Relaxed structures from a DFT study of SiH2N(CH3)2 adsorbed on Si-terminated TiSi(210) (axes b < c < a)

They can include metastable forms and reference structures, such as a clean host or a free molecule. Learned potentials proposed many of the starting structures, and made any amorphous part.

A slab (C2H8NSi33Ti32), relaxed in rev-vdW-DF2 with the first 36 atoms held:
76
Lattice="10.9641 0 0 -4.5495 8.8918 0 0 0 25" pbc="T T F"
Si -0.157 1.901 6
Si 4.657 3.206 6
Si -2.432 6.347 6
Si 2.382 7.652 6
Ti 2.087 3.151 6.142
Ti 6.984 4.295 6.142
Ti -0.188 7.597 6.142
Ti 4.709 8.741 6.142
Ti 1.447 0.019 6.636
Ti 6.344 1.162 6.636
Ti -0.828 4.465 6.636
Ti 4.069 5.608 6.636
Si 3.774 1.107 6.778
Si 8.588 2.413 6.778
Si 1.499 5.553 6.778
Si 6.313 6.859 6.778
Si 8.401 0.67 8.426
Si 2.251 1.975 8.426
Si 6.126 5.116 8.426
Si -0.024 6.421 8.426
Ti -0.319 1.92 8.568
Ti 4.578 3.064 8.568
Ti -2.594 6.366 8.568
Ti 2.303 7.51 8.568
Ti 7.73 3.234 9.062
Ti 1.663 4.377 9.062
Ti 5.455 7.68 9.062
Ti -0.612 8.823 9.062
Si 6.182 1.181 9.204
Si -0.907 4.322 9.204
Si 3.907 5.627 9.204
Si -3.182 8.768 9.204
Si -0.155 0.744 10.852
Si 3.72 3.885 10.852
Si -2.43 5.19 10.852
Si 1.445 8.331 10.852
Ti 8.226 0.692 11.043
Ti 2.177 1.817 11.043
Ti 5.96 5.139 11.034
Ti -0.092 6.256 11.026
Ti 5.314 2.002 11.512
Ti -0.747 3.142 11.509
Ti 3.028 6.445 11.518
Ti -3.022 7.589 11.502
Si 7.622 3.13 11.622
Si 5.344 7.578 11.615
Si -0.746 8.783 11.62
Si 1.513 4.34 11.659
Ti 3.604 3.821 13.339
Ti -2.48 5.055 13.343
Ti -0.198 0.61 13.35
Si -0.963 7.131 13.438
Ti 1.301 8.348 13.425
Si 1.301 2.704 13.519
Si 6.191 3.913 13.512
Si 3.934 8.364 13.511
Ti 5.682 6.363 13.746
Ti 2.95 0.824 13.751
Ti 7.87 1.896 13.764
Ti 0.661 5.243 13.928
Si 3.137 6.182 14.122
Si 5.237 1.852 14.188
Si -0.945 3.153 14.188
Si -3.162 7.634 14.19
H 0.921 8.379 15.368
Si 1.782 7.126 15.753
N 0.662 5.757 16.151
H -1.061 6.998 16.293
H 2.254 4.376 16.481
H -1.304 5.311 16.804
C -0.596 6.154 16.819
C 1.309 4.685 16.948
H 0.64 3.811 16.989
H 2.473 7.524 17.026
H -0.4 6.442 17.869
H 1.512 5.032 17.978

A slab (C2H8NSi33Ti32), relaxed in rev-vdW-DF2 with the first 36 atoms held:
76
Lattice="10.9641 0 0 -4.5495 8.8918 0 0 0 25" pbc="T T F"
Si -0.157 1.901 6
Si 4.657 3.206 6
Si -2.432 6.347 6
Si 2.382 7.652 6
Ti 2.087 3.151 6.142
Ti 6.984 4.295 6.142
Ti -0.188 7.597 6.142
Ti 4.709 8.741 6.142
Ti 1.447 0.019 6.636
Ti 6.344 1.162 6.636
Ti -0.828 4.465 6.636
Ti 4.069 5.608 6.636
Si 3.774 1.107 6.778
Si 8.588 2.413 6.778
Si 1.499 5.553 6.778
Si 6.313 6.859 6.778
Si 8.401 0.67 8.426
Si 2.251 1.975 8.426
Si 6.126 5.116 8.426
Si -0.024 6.421 8.426
Ti -0.319 1.92 8.568
Ti 4.578 3.064 8.568
Ti -2.594 6.366 8.568
Ti 2.303 7.51 8.568
Ti 7.73 3.234 9.062
Ti 1.663 4.377 9.062
Ti 5.455 7.68 9.062
Ti -0.612 8.823 9.062
Si 6.182 1.181 9.204
Si -0.907 4.322 9.204
Si 3.907 5.627 9.204
Si -3.182 8.768 9.204
Si -0.155 0.744 10.852
Si 3.72 3.885 10.852
Si -2.43 5.19 10.852
Si 1.445 8.331 10.852
Ti 8.237 0.688 11.034
Ti 2.18 1.819 11.028
Ti 5.956 5.134 11.035
Ti -0.108 6.277 11.054
Ti 5.325 1.999 11.496
Ti -0.75 3.144 11.493
Ti 3.042 6.451 11.501
Ti -3.012 7.594 11.506
Si 7.626 3.131 11.62
Si 1.525 4.354 11.621
Si 5.349 7.574 11.621
Si -0.756 8.809 11.692
Ti -0.217 0.603 13.346
Si 1.266 2.694 13.402
Ti 3.583 3.845 13.366
Ti -2.469 5.067 13.35
Ti 1.341 8.311 13.353
Si 6.199 3.904 13.518
Si 3.911 8.334 13.53
Si -0.956 7.164 13.552
Ti 7.905 1.886 13.747
Ti 0.67 5.254 13.786
Ti 5.599 6.329 13.759
Ti 2.949 0.881 14.011
Si 5.348 1.777 14.114
Si -0.918 3.172 14.188
Si 2.987 6.231 14.181
Si -3.209 7.585 14.159
Si 3.087 3.002 15.86
N 2.725 1.194 16.176
H 0.611 1.485 16.233
H 1.882 3.635 16.512
H 4.748 0.694 16.642
C 1.4 0.987 16.81
H 4.237 3.27 16.795
H -0.991 8.289 16.943
H -3.373 8.801 16.85
C 3.734 0.484 17.002
H 1.4 1.396 17.836
H 3.655 0.804 18.056

A slab (C2H8NSi33Ti32), relaxed in rev-vdW-DF2 with the first 36 atoms held:
76
Lattice="10.9641 0 0 -4.5495 8.8918 0 0 0 25" pbc="T T F"
Si -0.157 1.901 6
Si 4.657 3.206 6
Si -2.432 6.347 6
Si 2.382 7.652 6
Ti 2.087 3.151 6.142
Ti 6.984 4.295 6.142
Ti -0.188 7.597 6.142
Ti 4.709 8.741 6.142
Ti 1.447 0.019 6.636
Ti 6.344 1.162 6.636
Ti -0.828 4.465 6.636
Ti 4.069 5.608 6.636
Si 3.774 1.107 6.778
Si 8.588 2.413 6.778
Si 1.499 5.553 6.778
Si 6.313 6.859 6.778
Si 8.401 0.67 8.426
Si 2.251 1.975 8.426
Si 6.126 5.116 8.426
Si -0.024 6.421 8.426
Ti -0.319 1.92 8.568
Ti 4.578 3.064 8.568
Ti -2.594 6.366 8.568
Ti 2.303 7.51 8.568
Ti 7.73 3.234 9.062
Ti 1.663 4.377 9.062
Ti 5.455 7.68 9.062
Ti -0.612 8.823 9.062
Si 6.182 1.181 9.204
Si -0.907 4.322 9.204
Si 3.907 5.627 9.204
Si -3.182 8.768 9.204
Si -0.155 0.744 10.852
Si 3.72 3.885 10.852
Si -2.43 5.19 10.852
Si 1.445 8.331 10.852
Ti 8.234 0.696 11.039
Ti 2.175 1.814 11.028
Ti 5.954 5.14 11.039
Ti -0.102 6.268 11.043
Ti 5.316 1.996 11.508
Ti -0.746 3.14 11.499
Ti 3.038 6.44 11.512
Ti -3.019 7.6 11.502
Si 7.621 3.129 11.613
Si 1.521 4.342 11.611
Si 5.34 7.578 11.624
Si -0.758 8.802 11.66
Ti 3.597 3.912 13.345
Ti -2.452 5.015 13.341
Ti -0.209 0.603 13.419
Si 1.324 2.709 13.447
Ti 1.329 8.35 13.354
Si 6.193 3.902 13.51
Si -0.912 7.142 13.505
Si 3.898 8.345 13.519
Ti 5.529 6.302 13.749
Ti 7.876 1.898 13.755
Ti 0.673 5.239 13.761
Ti 2.941 0.809 13.934
Si -3.201 7.423 14.078
Si 5.264 1.829 14.178
Si -0.915 3.182 14.157
Si 2.946 6.269 14.203
H -0.241 0.953 15.387
Si -3.615 8.887 15.779
N 2.448 0.916 16.155
H 1.483 2.806 16.282
H -0.988 8.018 16.488
C 2.259 2.23 16.804
H 3.201 2.802 16.759
C 3.403 0.109 16.955
H 4.372 0.63 16.999
H -4.056 8.27 17.075
H 1.966 2.099 17.863
H -1.527 8.854 17.983

A slab (C2H8NSi33Ti32), relaxed in rev-vdW-DF2 with the first 36 atoms held:
76
Lattice="10.9641 0 0 -4.5495 8.8918 0 0 0 25" pbc="T T F"
Si -0.157 1.901 6
Si 4.657 3.206 6
Si -2.432 6.347 6
Si 2.382 7.652 6
Ti 2.087 3.151 6.142
Ti 6.984 4.295 6.142
Ti -0.188 7.597 6.142
Ti 4.709 8.741 6.142
Ti 1.447 0.019 6.636
Ti 6.344 1.162 6.636
Ti -0.828 4.465 6.636
Ti 4.069 5.608 6.636
Si 3.774 1.107 6.778
Si 8.588 2.413 6.778
Si 1.499 5.553 6.778
Si 6.313 6.859 6.778
Si 8.401 0.67 8.426
Si 2.251 1.975 8.426
Si 6.126 5.116 8.426
Si -0.024 6.421 8.426
Ti -0.319 1.92 8.568
Ti 4.578 3.064 8.568
Ti -2.594 6.366 8.568
Ti 2.303 7.51 8.568
Ti 7.73 3.234 9.062
Ti 1.663 4.377 9.062
Ti 5.455 7.68 9.062
Ti -0.612 8.823 9.062
Si 6.182 1.181 9.204
Si -0.907 4.322 9.204
Si 3.907 5.627 9.204
Si -3.182 8.768 9.204
Si -0.155 0.744 10.852
Si 3.72 3.885 10.852
Si -2.43 5.19 10.852
Si 1.445 8.331 10.852
Ti 8.232 0.695 11.039
Ti 5.954 5.139 11.034
Ti -0.11 6.279 11.039
Ti 2.159 1.817 11.067
Ti 5.32 1.997 11.504
Ti -0.737 3.138 11.509
Ti 3.049 6.448 11.51
Ti -3.013 7.585 11.474
Si 7.621 3.132 11.614
Si 1.522 4.37 11.595
Si 5.351 7.581 11.624
Si -0.761 8.804 11.666
Ti 3.592 3.906 13.35
Ti -2.493 5.064 13.337
Si 1.316 2.752 13.446
Ti 1.327 8.341 13.354
Ti -0.216 0.591 13.46
Si 6.183 3.9 13.511
Si -0.95 7.159 13.519
Si 3.895 8.347 13.517
Ti 7.86 1.895 13.748
Ti 5.573 6.317 13.745
Ti 0.675 5.264 13.754
Ti 2.925 0.808 13.943
Si -0.951 3.216 14.149
Si -3.209 7.518 14.075
Si 5.264 1.814 14.161
Si 2.962 6.271 14.2
H -0.215 0.427 15.543
Si 0.875 1.547 15.589
N 2.492 0.941 16.181
H 3.155 2.959 16.399
H -2.679 7.827 16.552
H 0.498 2.523 16.658
C 3.206 2.002 16.935
H 4.266 1.725 17.041
H -0.995 8.191 17.005
C -2.022 8.593 16.987
H 2.76 2.128 17.939
H -2.344 8.798 18.024

A slab (C2H8NSi33Ti32), relaxed in rev-vdW-DF2 with the first 36 atoms held:
76
Lattice="10.9641 0 0 -4.5495 8.8918 0 0 0 25" pbc="T T F"
Si -0.157 1.901 6
Si 4.657 3.206 6
Si -2.432 6.347 6
Si 2.382 7.652 6
Ti 2.087 3.151 6.142
Ti 6.984 4.295 6.142
Ti -0.188 7.597 6.142
Ti 4.709 8.741 6.142
Ti 1.447 0.019 6.636
Ti 6.344 1.162 6.636
Ti -0.828 4.465 6.636
Ti 4.069 5.608 6.636
Si 3.774 1.107 6.778
Si 8.588 2.413 6.778
Si 1.499 5.553 6.778
Si 6.313 6.859 6.778
Si 8.401 0.67 8.426
Si 2.251 1.975 8.426
Si 6.126 5.116 8.426
Si -0.024 6.421 8.426
Ti -0.319 1.92 8.568
Ti 4.578 3.064 8.568
Ti -2.594 6.366 8.568
Ti 2.303 7.51 8.568
Ti 7.73 3.234 9.062
Ti 1.663 4.377 9.062
Ti 5.455 7.68 9.062
Ti -0.612 8.823 9.062
Si 6.182 1.181 9.204
Si -0.907 4.322 9.204
Si 3.907 5.627 9.204
Si -3.182 8.768 9.204
Si -0.155 0.744 10.852
Si 3.72 3.885 10.852
Si -2.43 5.19 10.852
Si 1.445 8.331 10.852
Ti 2.173 1.824 11.031
Ti 5.955 5.162 11.025
Ti -0.107 6.268 11.04
Ti 8.233 0.685 11.054
Ti 5.319 1.992 11.501
Ti -0.748 3.136 11.507
Ti 3.048 6.446 11.513
Ti -3.022 7.591 11.483
Si 7.642 3.122 11.617
Si 1.513 4.346 11.616
Si -0.759 8.791 11.614
Si 5.35 7.573 11.685
Si 6.083 3.906 13.321
Ti -0.238 0.656 13.353
Ti 3.546 3.925 13.35
Ti -2.497 5.064 13.409
Ti 1.309 8.373 13.352
Si 1.305 2.721 13.507
Si -0.972 7.189 13.507
Si 3.899 8.37 13.556
Ti 2.931 0.83 13.752
Ti 7.848 1.927 13.79
Ti 0.647 5.262 13.76
Ti 5.586 6.313 13.971
Si -3.221 7.697 14.098
Si 5.21 1.839 14.187
Si -0.915 3.149 14.178
Si 2.915 6.296 14.183
H -2.453 5.218 15.406
Si 7.2 4.364 15.45
H 4.403 4.02 16.145
N 5.938 5.503 16.124
H 7.39 3.307 16.512
H 7.399 6.955 16.682
C 4.818 4.801 16.797
H 4.018 5.519 17.033
C 6.482 6.501 17.079
H 5.741 7.302 17.234
H 5.169 4.328 17.733
H 6.7 6.027 18.053
